Relaxed structures: BiOCl on HfNI

In the stack, the two sheets are strained by up to about 3% to share a cell.

The stack (Bi24Cl24Hf30I30N30O24), relaxed in r2SCAN+rVV10:
162
Lattice="10.9747 0 0 -5.4874 16.1495 0 0 0 29.7261" pbc="T T F"
I 0 2.155 7.003
I 3.658 2.155 7.003
I 7.317 2.155 7.003
I -1.829 5.384 7.003
I 1.829 5.385 7.002
I 5.488 5.384 7.003
I 0 8.614 7.003
I 3.659 8.614 7.002
I 7.317 8.614 7.003
I -1.829 11.844 7.003
I 1.829 11.844 7.002
I 5.488 11.844 7.003
I -3.658 15.074 7.003
I 0 15.074 7.003
I 3.659 15.074 7.003
Hf 0.001 0.001 9.196
Hf 3.658 0.001 9.196
Hf 7.317 0.001 9.195
Hf 1.83 3.23 9.196
Hf 5.487 3.231 9.196
Hf 9.146 3.231 9.196
Hf 0.001 6.46 9.196
Hf 3.658 6.46 9.196
Hf 7.317 6.461 9.196
Hf -1.829 9.69 9.196
Hf 1.829 9.689 9.195
Hf 5.487 9.69 9.196
Hf -3.658 12.92 9.197
Hf 0 12.92 9.196
Hf 3.659 12.92 9.195
N 1.83 1.087 9.594
N 5.486 1.087 9.593
N 9.147 1.087 9.593
N 0.002 4.317 9.593
N 3.657 4.317 9.593
N 7.317 4.317 9.593
N -1.828 7.547 9.594
N 1.83 7.546 9.593
N 5.487 7.547 9.593
N -3.658 10.777 9.594
N 0 10.776 9.593
N 3.659 10.776 9.593
N -1.83 14.007 9.594
N 1.829 14.006 9.592
N 5.489 14.007 9.593
N 1.829 3.217 11.328
N 5.485 3.221 11.326
N 9.148 3.221 11.325
N 0 6.448 11.327
N 3.658 6.448 11.326
N 7.316 6.451 11.327
N -1.83 9.68 11.328
N 1.829 9.677 11.324
N 5.488 9.68 11.328
N -3.658 12.909 11.33
N -0.003 12.909 11.325
N 3.661 12.909 11.324
N -5.485 16.139 11.328
N -1.831 16.138 11.329
N 1.829 16.141 11.322
Hf 1.829 1.076 11.725
Hf 5.488 1.076 11.722
Hf 9.145 1.077 11.722
Hf 0 4.306 11.724
Hf 3.658 4.306 11.724
Hf 7.317 4.306 11.723
Hf -1.829 7.535 11.724
Hf 1.829 7.536 11.724
Hf 5.487 7.535 11.724
Hf -3.658 10.765 11.725
Hf 0.001 10.766 11.723
Hf 3.658 10.766 11.723
Hf -1.828 13.995 11.724
Hf 1.829 13.996 11.721
Hf 5.486 13.995 11.723
I 3.661 2.15 13.928
I -0.003 2.151 13.924
I 7.318 2.16 13.897
I -1.831 5.388 13.915
I 1.83 5.375 13.921
I 5.489 5.385 13.918
I 0.005 8.607 13.916
I 3.654 8.605 13.912
I 7.316 8.618 13.925
I -1.825 11.842 13.929
I 1.831 11.835 13.893
I 5.482 11.841 13.924
I -3.659 15.071 13.935
I 0.008 15.072 13.909
I 3.651 15.072 13.9
Cl 1.684 1.514 17.401
Cl 7.167 1.505 17.423
Cl -1.058 4.201 17.405
Cl 4.422 4.204 17.402
Cl 1.682 6.907 17.403
Cl 7.169 6.893 17.4
Cl -1.067 9.594 17.405
Cl 4.431 9.598 17.409
Cl -3.803 12.283 17.403
Cl 1.679 12.29 17.427
Cl -1.072 14.973 17.414
Cl 4.435 14.973 17.421
Bi 4.423 1.516 18.791
Bi 9.915 1.516 18.793
Bi 1.682 4.206 18.79
Bi 7.169 4.209 18.793
Bi -1.062 6.899 18.791
Bi 4.426 6.899 18.791
Bi 1.681 9.589 18.793
Bi 7.169 9.592 18.79
Bi -1.064 12.282 18.791
Bi 4.428 12.282 18.793
Bi -3.805 14.974 18.789
Bi 1.681 14.974 18.795
O 0.31 0.172 20.065
O 3.053 0.171 20.065
O 5.796 0.17 20.065
O 8.541 0.171 20.065
O 0.31 2.862 20.064
O 3.052 2.863 20.064
O 5.796 2.863 20.064
O 8.541 2.863 20.064
O 0.309 5.554 20.063
O 3.054 5.554 20.063
O 5.797 5.554 20.063
O 8.54 5.554 20.063
O -2.434 8.245 20.063
O 0.309 8.245 20.063
O 3.053 8.245 20.063
O 5.797 8.245 20.063
O -2.435 10.937 20.064
O 0.309 10.936 20.064
O 3.054 10.936 20.065
O 5.798 10.937 20.064
O -2.435 13.628 20.065
O 0.309 13.629 20.065
O 3.054 13.629 20.065
O 5.798 13.628 20.065
Bi 1.682 1.515 21.336
Bi 7.169 1.515 21.335
Bi -1.062 4.207 21.336
Bi 4.425 4.207 21.336
Bi 1.682 6.899 21.336
Bi 7.169 6.9 21.336
Bi -1.062 9.592 21.336
Bi 4.425 9.591 21.336
Bi -3.806 12.283 21.336
Bi 1.682 12.283 21.335
Bi -1.062 14.974 21.336
Bi 4.425 14.974 21.336
Cl 4.426 1.516 22.729
Cl 9.913 1.516 22.729
Cl 1.682 4.207 22.729
Cl 7.169 4.207 22.729
Cl -1.062 6.898 22.729
Cl 4.425 6.898 22.729
Cl 1.682 9.59 22.729
Cl 7.169 9.589 22.729
Cl -1.062 12.281 22.73
Cl 4.425 12.281 22.729
Cl -3.806 14.973 22.73
Cl 1.682 14.973 22.73
